Relaxed structures from a DFT study of an adlayer of CoCp on Co/Si-terminated CoSi(100)

They can include metastable forms and reference structures, such as a clean host or a free molecule. Learned potentials proposed many of the starting structures, and made any amorphous part.

A slab (C25Co69H25Si64, net moment 0.5 μB), relaxed in rev-vdW-DF2 with the first 64 atoms held:
183
Lattice="12.4992 0 0 0 12.4992 0 0 0 27.5" pbc="T T F"
Co 0 2.219 6
Co 6.25 2.219 6
Co 3.125 5.344 6
Co 9.374 5.344 6
Co 0 8.469 6
Co 6.25 8.469 6
Co 3.125 11.594 6
Co 9.374 11.594 6
Si 0.983 0 6.055
Si 7.232 0 6.055
Si 4.107 3.125 6.055
Si 10.357 3.125 6.055
Si 0.983 6.25 6.055
Si 7.232 6.25 6.055
Si 4.107 9.374 6.055
Si 10.357 9.374 6.055
Si 4.687 0.58 6.874
Si 10.937 0.58 6.874
Co 2.468 1.562 6.929
Co 8.718 1.562 6.929
Si 1.562 3.704 6.874
Si 7.812 3.704 6.874
Co 5.593 4.687 6.929
Co 11.842 4.687 6.929
Si 4.687 6.829 6.874
Si 10.937 6.829 6.874
Co 2.468 7.812 6.929
Co 8.718 7.812 6.929
Si 1.562 9.954 6.874
Si 7.812 9.954 6.874
Co 5.593 10.937 6.929
Co 11.842 10.937 6.929
Co 4.687 2.468 8.21
Co 10.937 2.468 8.21
Co 1.562 5.593 8.21
Co 7.812 5.593 8.21
Co 4.687 8.718 8.21
Co 10.937 8.718 8.21
Co 1.562 11.842 8.21
Co 7.812 11.842 8.21
Si 0.58 1.562 8.264
Si 6.829 1.562 8.264
Si 3.704 4.687 8.264
Si 9.954 4.687 8.264
Si 0.58 7.812 8.264
Si 6.829 7.812 8.264
Si 3.704 10.937 8.264
Si 9.954 10.937 8.264
Co 5.344 0 9.138
Co 11.594 0 9.138
Si 3.125 0.983 9.084
Si 9.374 0.983 9.084
Co 2.219 3.125 9.138
Co 8.469 3.125 9.138
Si 0 4.107 9.084
Si 6.25 4.107 9.084
Co 5.344 6.25 9.138
Co 11.594 6.25 9.138
Si 3.125 7.232 9.084
Si 9.374 7.232 9.084
Co 2.219 9.374 9.138
Co 8.469 9.374 9.138
Si 0 10.357 9.084
Si 6.25 10.357 9.084
Co 0.009 2.212 10.414
Co 6.269 2.225 10.44
Co 3.154 5.336 10.411
Co 9.388 5.343 10.436
Co 0.009 8.459 10.437
Co 6.284 8.472 10.433
Co 3.134 11.591 10.412
Co 9.386 11.586 10.41
Si 4.119 3.14 10.5
Si 10.357 3.135 10.459
Si 0.99 6.234 10.456
Si 7.245 6.239 10.514
Si 4.124 9.391 10.469
Si 10.359 9.364 10.51
Si 0.983 12.494 10.472
Si 7.239 12.496 10.462
Si 10.941 0.547 11.304
Si 4.675 0.587 11.3
Co 2.469 1.554 11.283
Co 8.727 1.553 11.307
Si 1.574 3.695 11.285
Co 11.841 4.691 11.299
Si 4.708 6.819 11.29
Co 2.487 7.783 11.268
Si 1.564 9.937 11.308
Si 7.815 9.935 11.319
Co 11.845 10.915 11.332
Co 5.596 10.964 11.325
Si 7.818 3.689 11.353
Co 5.611 4.683 11.366
Si 10.921 6.811 11.36
Co 8.743 7.783 11.354
Co 4.662 2.452 12.613
Co 10.93 2.487 12.55
Co 1.606 5.58 12.556
Co 4.693 8.712 12.555
Co 10.953 8.705 12.65
Co 1.608 11.866 12.574
Co 7.86 11.866 12.572
Si 6.882 1.507 12.746
Si 0.529 1.614 12.717
Co 7.832 5.551 12.656
Si 0.623 7.711 12.704
Si 10.007 4.641 12.825
Si 6.89 7.748 12.811
Si 3.713 10.922 12.771
Si 9.966 10.914 12.817
Si 3.715 4.662 12.874
Si 9.45 0.91 13.428
Si 0.052 4.078 13.443
Si 3.2 7.183 13.406
Co 2.248 9.293 13.403
Si 3.119 0.951 13.47
Co 8.492 3.033 13.524
Co 2.117 3.099 13.454
Co 11.624 6.186 13.513
Co 5.302 6.267 13.453
Co 8.408 9.38 13.462
Si 0.093 10.381 13.492
Si 6.303 10.445 13.483
Co 5.269 12.496 13.507
Co 11.582 12.454 13.476
Si 6.249 4.15 13.598
Si 9.405 7.314 13.654
Co 1.254 0.875 14.702
Co 6.168 2.219 14.729
Co 0.215 8.573 14.714
Co 6.069 8.654 14.728
Co 9.398 5.448 14.834
H 4.85 12.141 15.332
H 8.957 2.648 15.469
H 12.014 5.92 15.597
H 11.361 11.887 15.593
C 5.335 0.595 15.664
H 3.618 2.065 15.84
C 9.104 3.676 15.832
C 12.249 12.487 15.838
H 7.494 0.003 15.938
H 11.421 2.041 15.863
H 2.033 6.678 15.853
C 12.326 6.924 15.885
H 7.02 4.487 16.031
C 6.694 0.718 16.118
C 12.259 1.394 16.082
C 4.648 1.812 16.059
H 11.343 3.825 16.122
C 1.179 7.316 16.07
H 1.391 10.964 16.1
C 10.351 4.241 16.249
C 8.078 4.616 16.212
H 3.84 7.468 16.152
H 10.407 8.061 16.237
H 4.098 10.159 16.174
C 1.051 11.984 16.213
C 4.765 8.019 16.262
C 11.492 8.035 16.275
C 4.901 9.434 16.296
H 6.251 6.365 16.447
C 6.058 7.43 16.427
C 6.288 9.729 16.476
C 1.043 1.763 16.578
C 7.004 8.492 16.552
C 1.194 8.654 16.563
H 6.723 10.717 16.581
C 1.826 0.566 16.696
C 5.568 2.637 16.742
H 8.079 8.406 16.674
C 12.334 9.085 16.717
C 6.825 1.963 16.776
H 2.086 9.211 16.839
H 1.358 2.769 16.851
C 10.074 5.455 16.929
C 8.684 5.691 16.898
H 2.835 0.49 17.087
H 12.004 10.045 17.101
H 5.344 3.611 17.173
H 7.727 2.33 17.251
H 10.801 6.072 17.44
H 8.181 6.521 17.374

A slab (C25Co69H25Si64, net moment 0.2 μB), relaxed in rev-vdW-DF2 with the first 64 atoms held:
183
Lattice="12.4992 0 0 0 12.4992 0 0 0 27.5" pbc="T T F"
Co 0 2.219 6
Co 6.25 2.219 6
Co 3.125 5.344 6
Co 9.374 5.344 6
Co 0 8.469 6
Co 6.25 8.469 6
Co 3.125 11.594 6
Co 9.374 11.594 6
Si 0.983 0 6.055
Si 7.232 0 6.055
Si 4.107 3.125 6.055
Si 10.357 3.125 6.055
Si 0.983 6.25 6.055
Si 7.232 6.25 6.055
Si 4.107 9.374 6.055
Si 10.357 9.374 6.055
Si 4.687 0.58 6.874
Si 10.937 0.58 6.874
Co 2.468 1.562 6.929
Co 8.718 1.562 6.929
Si 1.562 3.704 6.874
Si 7.812 3.704 6.874
Co 5.593 4.687 6.929
Co 11.842 4.687 6.929
Si 4.687 6.829 6.874
Si 10.937 6.829 6.874
Co 2.468 7.812 6.929
Co 8.718 7.812 6.929
Si 1.562 9.954 6.874
Si 7.812 9.954 6.874
Co 5.593 10.937 6.929
Co 11.842 10.937 6.929
Co 4.687 2.468 8.21
Co 10.937 2.468 8.21
Co 1.562 5.593 8.21
Co 7.812 5.593 8.21
Co 4.687 8.718 8.21
Co 10.937 8.718 8.21
Co 1.562 11.842 8.21
Co 7.812 11.842 8.21
Si 0.58 1.562 8.264
Si 6.829 1.562 8.264
Si 3.704 4.687 8.264
Si 9.954 4.687 8.264
Si 0.58 7.812 8.264
Si 6.829 7.812 8.264
Si 3.704 10.937 8.264
Si 9.954 10.937 8.264
Co 5.344 0 9.138
Co 11.594 0 9.138
Si 3.125 0.983 9.084
Si 9.374 0.983 9.084
Co 2.219 3.125 9.138
Co 8.469 3.125 9.138
Si 0 4.107 9.084
Si 6.25 4.107 9.084
Co 5.344 6.25 9.138
Co 11.594 6.25 9.138
Si 3.125 7.232 9.084
Si 9.374 7.232 9.084
Co 2.219 9.374 9.138
Co 8.469 9.374 9.138
Si 0 10.357 9.084
Si 6.25 10.357 9.084
Si 7.241 0.002 10.45
Co 0.024 2.211 10.416
Co 6.27 2.226 10.434
Si 10.364 3.116 10.448
Co 3.162 5.346 10.432
Co 9.381 5.335 10.433
Co 0.006 8.458 10.424
Co 6.262 8.469 10.441
Co 3.137 11.6 10.411
Co 9.389 11.59 10.398
Si 0.989 0.012 10.485
Si 4.121 3.141 10.513
Si 7.229 6.235 10.515
Si 0.997 6.256 10.482
Si 4.115 9.376 10.496
Si 10.353 9.36 10.479
Si 10.956 0.542 11.307
Si 4.674 0.588 11.302
Co 2.466 1.573 11.334
Co 8.743 1.55 11.293
Si 1.59 3.7 11.292
Co 11.846 4.678 11.26
Si 10.919 6.818 11.327
Co 2.485 7.792 11.318
Co 8.721 7.776 11.331
Si 7.817 9.933 11.301
Si 1.563 9.952 11.263
Co 11.834 10.918 11.285
Co 5.591 10.96 11.315
Si 7.807 3.687 11.351
Co 5.61 4.68 11.392
Si 4.688 6.811 11.361
Co 10.953 2.458 12.544
Co 7.878 11.878 12.539
Co 4.683 2.438 12.629
Co 1.575 5.555 12.582
Co 4.696 8.733 12.623
Co 10.948 8.738 12.603
Co 1.619 11.853 12.578
Si 6.902 1.529 12.727
Si 9.981 4.609 12.743
Co 7.827 5.555 12.66
Si 0.556 1.582 12.831
Si 6.872 7.731 12.823
Si 0.584 7.775 12.809
Si 3.725 10.948 12.803
Si 9.972 10.921 12.801
Si 3.767 4.605 12.913
Si 9.463 0.916 13.435
Si 0.011 4.062 13.37
Co 11.584 6.176 13.428
Co 2.169 9.367 13.36
Co 8.453 9.372 13.422
Si 0.072 10.268 13.367
Si 6.332 10.473 13.432
Co 5.31 0.005 13.487
Si 3.141 0.957 13.527
Co 8.51 3.04 13.496
Co 2.113 3.12 13.504
Co 5.304 6.253 13.533
Si 3.158 7.316 13.548
Co 11.595 12.398 13.487
Si 9.429 7.3 13.603
Si 6.295 4.166 13.688
Co 6.263 2.199 14.747
Co 6.277 8.769 14.738
Co 1.297 0.679 14.781
Co 9.514 5.437 14.779
Co 2.882 5.518 14.791
H 5.118 12.024 15.249
C 5.587 0.476 15.62
H 7.789 0.008 15.667
H 9.377 2.685 15.667
H 0.291 6.158 15.682
H 11.255 11.926 15.664
H 1.087 3.546 15.884
H 11.697 4.017 15.903
H 1.079 10.506 15.868
C 12.244 12.329 15.913
C 6.968 0.65 15.973
H 3.792 1.744 16.043
C 9.483 3.723 15.982
C 1.246 5.792 16.049
C 1.671 4.427 16.114
C 10.717 4.419 16.122
C 0.952 11.561 16.104
C 4.859 1.598 16.162
H 4.148 7.911 16.346
C 0.021 1.164 16.357
H 11.801 1.978 16.376
H 7.378 4.404 16.386
C 8.44 4.621 16.397
H 6.455 6.474 16.381
C 6.367 7.555 16.415
C 5.146 8.305 16.407
H 8.503 8.305 16.364
C 7.438 8.504 16.407
C 5.452 9.688 16.447
C 6.872 9.816 16.436
C 2.319 6.608 16.489
H 4.72 10.49 16.472
H 7.441 10.737 16.473
C 3.016 4.41 16.583
C 10.443 5.726 16.636
H 2.268 7.689 16.591
C 1.949 12.408 16.642
C 7.08 1.858 16.702
H 3.618 3.531 16.747
C 1.38 1.213 16.792
C 5.785 2.444 16.822
C 3.426 5.748 16.808
C 9.04 5.821 16.843
H 11.172 6.488 16.896
H 2.962 12.117 16.907
H 7.99 2.248 17.14
H 1.876 2.073 17.231
H 4.39 6.045 17.205
H 5.563 3.37 17.347
H 8.525 6.649 17.307

A slab (C25Co69H25Si64, net moment 0.5 μB), relaxed in rev-vdW-DF2 with the first 64 atoms held:
183
Lattice="12.4992 0 0 0 12.4992 0 0 0 27.5" pbc="T T F"
Co 0 2.219 6
Co 6.25 2.219 6
Co 3.125 5.344 6
Co 9.374 5.344 6
Co 0 8.469 6
Co 6.25 8.469 6
Co 3.125 11.594 6
Co 9.374 11.594 6
Si 0.983 0 6.055
Si 7.232 0 6.055
Si 4.107 3.125 6.055
Si 10.357 3.125 6.055
Si 0.983 6.25 6.055
Si 7.232 6.25 6.055
Si 4.107 9.374 6.055
Si 10.357 9.374 6.055
Si 4.687 0.58 6.874
Si 10.937 0.58 6.874
Co 2.468 1.562 6.929
Co 8.718 1.562 6.929
Si 1.562 3.704 6.874
Si 7.812 3.704 6.874
Co 5.593 4.687 6.929
Co 11.842 4.687 6.929
Si 4.687 6.829 6.874
Si 10.937 6.829 6.874
Co 2.468 7.812 6.929
Co 8.718 7.812 6.929
Si 1.562 9.954 6.874
Si 7.812 9.954 6.874
Co 5.593 10.937 6.929
Co 11.842 10.937 6.929
Co 4.687 2.468 8.21
Co 10.937 2.468 8.21
Co 1.562 5.593 8.21
Co 7.812 5.593 8.21
Co 4.687 8.718 8.21
Co 10.937 8.718 8.21
Co 1.562 11.842 8.21
Co 7.812 11.842 8.21
Si 0.58 1.562 8.264
Si 6.829 1.562 8.264
Si 3.704 4.687 8.264
Si 9.954 4.687 8.264
Si 0.58 7.812 8.264
Si 6.829 7.812 8.264
Si 3.704 10.937 8.264
Si 9.954 10.937 8.264
Co 5.344 0 9.138
Co 11.594 0 9.138
Si 3.125 0.983 9.084
Si 9.374 0.983 9.084
Co 2.219 3.125 9.138
Co 8.469 3.125 9.138
Si 0 4.107 9.084
Si 6.25 4.107 9.084
Co 5.344 6.25 9.138
Co 11.594 6.25 9.138
Si 3.125 7.232 9.084
Si 9.374 7.232 9.084
Co 2.219 9.374 9.138
Co 8.469 9.374 9.138
Si 0 10.357 9.084
Si 6.25 10.357 9.084
Co 0.009 2.212 10.414
Co 6.269 2.225 10.44
Co 3.154 5.337 10.411
Co 9.388 5.343 10.436
Co 0.01 8.459 10.438
Co 6.284 8.472 10.433
Co 3.135 11.591 10.412
Co 9.385 11.586 10.41
Si 4.119 3.14 10.5
Si 10.357 3.135 10.459
Si 0.99 6.234 10.456
Si 7.246 6.239 10.514
Si 4.124 9.391 10.47
Si 10.359 9.364 10.511
Si 0.983 12.495 10.472
Si 7.239 12.496 10.462
Si 10.941 0.548 11.303
Si 4.675 0.587 11.301
Co 2.469 1.554 11.283
Co 8.727 1.553 11.307
Si 1.575 3.695 11.285
Co 11.842 4.691 11.299
Si 4.708 6.819 11.29
Co 2.487 7.783 11.268
Si 1.565 9.937 11.309
Si 7.815 9.935 11.319
Co 11.846 10.914 11.332
Co 5.596 10.965 11.325
Si 7.818 3.689 11.353
Co 5.612 4.683 11.366
Si 10.922 6.811 11.36
Co 8.743 7.783 11.354
Co 10.931 2.488 12.55
Co 4.662 2.451 12.613
Co 1.607 5.581 12.555
Co 4.694 8.713 12.556
Co 10.955 8.705 12.65
Co 1.608 11.866 12.575
Co 7.86 11.866 12.572
Si 6.882 1.507 12.747
Si 0.529 1.615 12.718
Co 7.832 5.55 12.656
Si 0.624 7.712 12.705
Si 10.007 4.641 12.823
Si 6.891 7.747 12.811
Si 3.714 10.922 12.771
Si 9.967 10.914 12.817
Si 3.715 4.662 12.874
Si 9.452 0.909 13.428
Si 0.052 4.079 13.442
Si 3.201 7.183 13.406
Co 2.25 9.293 13.404
Si 3.117 0.951 13.47
Co 8.494 3.032 13.526
Co 2.117 3.099 13.455
Co 11.625 6.186 13.512
Co 5.303 6.267 13.453
Co 8.409 9.38 13.462
Si 0.094 10.382 13.493
Si 6.303 10.446 13.483
Co 5.269 12.497 13.508
Co 11.582 12.455 13.472
Si 6.25 4.15 13.598
Si 9.407 7.315 13.656
Co 1.251 0.874 14.704
Co 6.168 2.22 14.729
Co 0.218 8.574 14.715
Co 6.073 8.655 14.728
Co 9.402 5.448 14.833
H 4.847 12.146 15.334
H 8.954 2.646 15.463
H 12.02 5.922 15.597
H 11.377 11.861 15.605
C 5.333 0.599 15.666
H 3.618 2.074 15.838
C 9.105 3.674 15.825
H 2.04 6.679 15.848
C 12.256 12.474 15.848
H 7.491 0.005 15.943
H 11.4 2.016 15.855
C 12.334 6.925 15.887
H 7.024 4.49 16.031
C 6.691 0.721 16.121
C 12.247 1.384 16.079
C 4.647 1.819 16.058
H 11.345 3.814 16.112
C 1.187 7.316 16.067
H 1.418 10.975 16.125
C 10.355 4.234 16.242
C 8.083 4.616 16.21
H 3.848 7.472 16.158
H 10.415 8.061 16.246
H 4.113 10.163 16.185
C 1.064 11.991 16.227
C 4.775 8.021 16.266
C 11.5 8.035 16.28
C 4.914 9.436 16.302
H 6.258 6.364 16.444
C 6.066 7.429 16.425
C 7.016 8.488 16.548
C 6.303 9.727 16.476
C 1.027 1.774 16.572
C 1.204 8.655 16.56
H 6.74 10.713 16.581
C 1.824 0.588 16.701
C 5.568 2.644 16.741
H 8.091 8.398 16.665
C 12.344 9.085 16.72
C 6.824 1.968 16.777
H 1.33 2.786 16.835
H 2.096 9.212 16.834
C 10.083 5.447 16.927
C 8.693 5.687 16.899
H 2.833 0.528 17.096
H 12.015 10.045 17.105
H 5.346 3.619 17.169
H 7.726 2.334 17.252
H 10.813 6.059 17.439
H 8.194 6.518 17.378

A slab (C25Co69H25Si64, net moment 0.5 μB), relaxed in rev-vdW-DF2 with the first 64 atoms held:
183
Lattice="12.4992 0 0 0 12.4992 0 0 0 27.5" pbc="T T F"
Co 0 2.219 6
Co 6.25 2.219 6
Co 3.125 5.344 6
Co 9.374 5.344 6
Co 0 8.469 6
Co 6.25 8.469 6
Co 3.125 11.594 6
Co 9.374 11.594 6
Si 0.983 0 6.055
Si 7.232 0 6.055
Si 4.107 3.125 6.055
Si 10.357 3.125 6.055
Si 0.983 6.25 6.055
Si 7.232 6.25 6.055
Si 4.107 9.374 6.055
Si 10.357 9.374 6.055
Si 4.687 0.58 6.874
Si 10.937 0.58 6.874
Co 2.468 1.562 6.929
Co 8.718 1.562 6.929
Si 1.562 3.704 6.874
Si 7.812 3.704 6.874
Co 5.593 4.687 6.929
Co 11.842 4.687 6.929
Si 4.687 6.829 6.874
Si 10.937 6.829 6.874
Co 2.468 7.812 6.929
Co 8.718 7.812 6.929
Si 1.562 9.954 6.874
Si 7.812 9.954 6.874
Co 5.593 10.937 6.929
Co 11.842 10.937 6.929
Co 4.687 2.468 8.21
Co 10.937 2.468 8.21
Co 1.562 5.593 8.21
Co 7.812 5.593 8.21
Co 4.687 8.718 8.21
Co 10.937 8.718 8.21
Co 1.562 11.842 8.21
Co 7.812 11.842 8.21
Si 0.58 1.562 8.264
Si 6.829 1.562 8.264
Si 3.704 4.687 8.264
Si 9.954 4.687 8.264
Si 0.58 7.812 8.264
Si 6.829 7.812 8.264
Si 3.704 10.937 8.264
Si 9.954 10.937 8.264
Co 5.344 0 9.138
Co 11.594 0 9.138
Si 3.125 0.983 9.084
Si 9.374 0.983 9.084
Co 2.219 3.125 9.138
Co 8.469 3.125 9.138
Si 0 4.107 9.084
Si 6.25 4.107 9.084
Co 5.344 6.25 9.138
Co 11.594 6.25 9.138
Si 3.125 7.232 9.084
Si 9.374 7.232 9.084
Co 2.219 9.374 9.138
Co 8.469 9.374 9.138
Si 0 10.357 9.084
Si 6.25 10.357 9.084
Co 0.008 2.213 10.413
Co 6.269 2.226 10.44
Co 3.154 5.337 10.411
Co 9.387 5.345 10.436
Co 0.009 8.46 10.438
Co 6.283 8.472 10.433
Co 3.134 11.591 10.412
Co 9.385 11.585 10.409
Si 4.119 3.141 10.5
Si 10.356 3.137 10.458
Si 0.989 6.236 10.456
Si 7.245 6.24 10.515
Si 4.123 9.391 10.47
Si 10.359 9.364 10.511
Si 0.983 12.495 10.472
Si 7.239 12.496 10.462
Si 10.939 0.549 11.303
Si 4.675 0.588 11.301
Co 2.469 1.555 11.282
Co 8.726 1.554 11.305
Si 1.574 3.697 11.284
Co 11.84 4.693 11.299
Si 4.707 6.819 11.29
Co 2.486 7.784 11.269
Si 1.563 9.938 11.309
Si 7.815 9.935 11.319
Co 11.845 10.916 11.332
Co 5.595 10.965 11.325
Si 7.818 3.691 11.353
Co 5.612 4.684 11.367
Si 10.921 6.813 11.36
Co 8.742 7.784 11.355
Co 10.929 2.49 12.548
Co 4.662 2.453 12.613
Co 1.606 5.583 12.556
Co 4.692 8.713 12.555
Co 1.609 11.869 12.575
Co 7.86 11.867 12.571
Si 6.882 1.509 12.746
Si 0.527 1.618 12.711
Co 7.832 5.552 12.658
Si 0.622 7.714 12.707
Co 10.953 8.707 12.651
Si 10.007 4.643 12.83
Si 6.889 7.749 12.813
Si 3.713 10.924 12.77
Si 9.966 10.916 12.817
Si 3.714 4.663 12.873
Si 9.447 0.914 13.428
Si 0.051 4.083 13.444
Si 3.199 7.184 13.407
Co 2.249 9.295 13.404
Si 3.117 0.954 13.471
Co 8.491 3.037 13.523
Co 2.115 3.102 13.452
Co 11.622 6.19 13.514
Co 5.301 6.268 13.453
Co 8.408 9.382 13.462
Si 0.094 10.39 13.495
Si 6.303 10.447 13.482
Co 5.269 12.498 13.507
Co 11.579 12.458 13.474
Si 6.25 4.151 13.599
Si 9.406 7.315 13.657
Co 1.247 0.891 14.7
Co 6.168 2.22 14.729
Co 0.212 8.583 14.714
Co 6.065 8.658 14.728
Co 9.398 5.451 14.841
H 4.85 12.143 15.33
H 8.982 2.657 15.496
H 12.013 5.94 15.619
H 11.351 11.909 15.59
C 5.336 0.596 15.662
C 12.229 0.024 15.834
H 3.619 2.067 15.838
H 11.392 2.072 15.77
H 7.495 0.004 15.936
C 9.117 3.685 15.86
H 2.032 6.703 15.869
C 12.325 6.945 15.902
C 12.226 1.437 16.035
H 7.024 4.479 16.033
C 6.695 0.718 16.117
C 4.649 1.813 16.059
C 1.177 7.341 16.081
H 3.831 7.481 16.148
H 11.352 3.855 16.172
C 8.08 4.619 16.22
H 10.404 8.083 16.241
H 4.095 10.172 16.167
H 1.378 11.02 16.177
C 1.028 12.04 16.249
C 10.355 4.267 16.278
C 4.757 8.031 16.26
C 11.489 8.059 16.279
C 4.896 9.445 16.292
C 6.047 7.439 16.429
C 0.999 1.831 16.543
H 6.237 6.373 16.451
C 6.283 9.737 16.474
C 6.996 8.499 16.554
C 1.19 8.685 16.559
H 6.72 10.723 16.579
C 1.786 0.642 16.712
C 5.569 2.638 16.742
H 8.071 8.411 16.678
C 12.329 9.115 16.71
C 6.826 1.963 16.776
H 1.304 2.846 16.789
H 2.082 9.246 16.828
C 10.062 5.486 16.942
C 8.67 5.707 16.899
H 2.787 0.585 17.126
H 11.995 10.078 17.084
H 5.345 3.611 17.173
H 7.728 2.33 17.251
H 8.156 6.536 17.365
H 10.779 6.114 17.453

A slab (C30Co70H30Si64), relaxed in rev-vdW-DF2 with the first 64 atoms held:
194
Lattice="12.4992 0 0 0 12.4992 0 0 0 27.5" pbc="T T F"
Co 0 2.219 6
Co 6.25 2.219 6
Co 3.125 5.344 6
Co 9.374 5.344 6
Co 0 8.469 6
Co 6.25 8.469 6
Co 3.125 11.594 6
Co 9.374 11.594 6
Si 0.983 0 6.055
Si 7.232 0 6.055
Si 4.107 3.125 6.055
Si 10.357 3.125 6.055
Si 0.983 6.25 6.055
Si 7.232 6.25 6.055
Si 4.107 9.374 6.055
Si 10.357 9.374 6.055
Si 4.687 0.58 6.874
Si 10.937 0.58 6.874
Co 2.468 1.562 6.929
Co 8.718 1.562 6.929
Si 1.562 3.704 6.874
Si 7.812 3.704 6.874
Co 5.593 4.687 6.929
Co 11.842 4.687 6.929
Si 4.687 6.829 6.874
Si 10.937 6.829 6.874
Co 2.468 7.812 6.929
Co 8.718 7.812 6.929
Si 1.562 9.954 6.874
Si 7.812 9.954 6.874
Co 5.593 10.937 6.929
Co 11.842 10.937 6.929
Co 4.687 2.468 8.21
Co 10.937 2.468 8.21
Co 1.562 5.593 8.21
Co 7.812 5.593 8.21
Co 4.687 8.718 8.21
Co 10.937 8.718 8.21
Co 1.562 11.842 8.21
Co 7.812 11.842 8.21
Si 0.58 1.562 8.264
Si 6.829 1.562 8.264
Si 3.704 4.687 8.264
Si 9.954 4.687 8.264
Si 0.58 7.812 8.264
Si 6.829 7.812 8.264
Si 3.704 10.937 8.264
Si 9.954 10.937 8.264
Co 5.344 0 9.138
Co 11.594 0 9.138
Si 3.125 0.983 9.084
Si 9.374 0.983 9.084
Co 2.219 3.125 9.138
Co 8.469 3.125 9.138
Si 0 4.107 9.084
Si 6.25 4.107 9.084
Co 5.344 6.25 9.138
Co 11.594 6.25 9.138
Si 3.125 7.232 9.084
Si 9.374 7.232 9.084
Co 2.219 9.374 9.138
Co 8.469 9.374 9.138
Si 0 10.357 9.084
Si 6.25 10.357 9.084
Co 0.03 2.205 10.412
Co 6.276 2.223 10.425
Si 10.368 3.106 10.443
Co 9.379 5.332 10.431
Co 3.165 5.351 10.424
Co 0.005 8.464 10.421
Co 6.259 8.48 10.432
Co 3.132 11.597 10.419
Co 9.398 11.594 10.409
Si 7.246 12.493 10.449
Si 0.985 0.005 10.509
Si 4.123 3.144 10.501
Si 7.224 6.247 10.513
Si 0.997 6.258 10.469
Si 4.114 9.381 10.499
Si 10.352 9.383 10.492
Co 11.849 4.668 11.241
Si 10.968 0.534 11.32
Si 4.684 0.583 11.293
Co 2.472 1.575 11.329
Co 8.748 1.553 11.292
Si 1.593 3.698 11.278
Si 7.804 3.686 11.341
Si 10.929 6.814 11.31
Co 2.484 7.793 11.3
Co 8.709 7.778 11.329
Si 7.822 9.917 11.331
Si 1.545 9.963 11.279
Co 11.839 10.922 11.325
Co 5.6 10.952 11.339
Co 5.602 4.686 11.381
Si 4.699 6.813 11.353
Co 10.956 2.444 12.538
Co 7.871 11.869 12.538
Co 4.712 2.45 12.601
Co 1.574 5.556 12.557
Co 7.811 5.552 12.641
Co 4.701 8.715 12.613
Co 10.948 8.725 12.593
Co 1.608 11.865 12.626
Si 6.911 1.522 12.706
Si 9.984 4.593 12.706
Si 0.58 7.785 12.79
Si 3.728 10.946 12.801
Si 0.561 1.57 12.857
Si 3.764 4.617 12.933
Si 6.876 7.754 12.916
Si 9.955 10.954 12.896
Si 0.012 4.044 13.341
Co 2.188 9.353 13.341
Si 9.449 0.913 13.442
Co 11.587 6.154 13.403
Si 3.206 0.979 13.485
Co 8.517 3.031 13.499
Co 2.12 3.144 13.485
Co 5.293 6.249 13.541
Si 9.431 7.235 13.507
Si 3.131 7.274 13.493
Co 8.471 9.329 13.463
Si 0.089 10.255 13.495
Si 6.368 10.442 13.479
Co 11.561 12.441 13.54
Co 5.34 12.494 13.478
Si 6.279 4.151 13.646
Co 6.283 2.193 14.727
Co 9.49 5.408 14.728
Co 1.484 0.909 14.827
Co 2.79 5.525 14.807
Co 6.092 8.765 14.831
Co 10.803 10.053 14.833
H 5.049 12.075 15.241
H 9.004 2.646 15.459
H 0.067 5.862 15.514
C 5.544 0.516 15.605
H 11.495 12.34 15.644
H 8.894 8.127 15.702
H 1.285 10.79 15.677
H 7.716 12.437 15.734
H 1.142 3.4 15.787
C 9.195 3.67 15.797
H 11.543 7.564 15.751
H 3.646 7.865 15.801
H 3.811 1.903 15.93
H 11.431 3.718 15.852
C 1.041 5.637 15.947
H 4.074 10.459 15.911
C 12.495 0.133 15.973
C 6.92 0.628 16.004
C 9.684 8.792 16.017
C 1.175 11.803 16.047
C 4.856 1.684 16.107
C 10.488 4.202 16.077
C 1.613 4.332 16.058
H 7.154 4.569 16.125
C 4.567 8.308 16.131
C 11.078 8.471 16.113
C 8.23 4.657 16.215
C 4.802 9.701 16.189
C 0.327 1.395 16.53
C 1.964 6.575 16.463
H 1.796 7.646 16.546
C 9.507 10.116 16.526
C 2.211 0.061 16.641
C 2.909 4.474 16.633
H 5.887 6.54 16.62
C 5.749 7.615 16.553
C 6.142 9.892 16.63
H 8.573 10.659 16.594
C 7.061 1.832 16.733
H 12.135 2.217 16.679
C 10.322 5.482 16.68
C 11.741 9.571 16.706
C 5.797 2.487 16.794
C 8.928 5.753 16.771
H 6.611 10.849 16.824
C 1.696 1.357 16.92
H 3.605 3.681 16.86
C 3.124 5.85 16.887
C 6.715 8.605 16.862
H 3.219 12.22 16.857
H 0.29 9.61 16.979
C 10.766 10.579 16.964
H 11.115 6.107 17.076
H 7.974 2.19 17.195
H 8.479 6.633 17.214
H 5.604 3.431 17.298
H 7.702 8.442 17.273
H 2.232 2.161 17.413
H 3.992 6.268 17.38
H 10.951 11.534 17.446
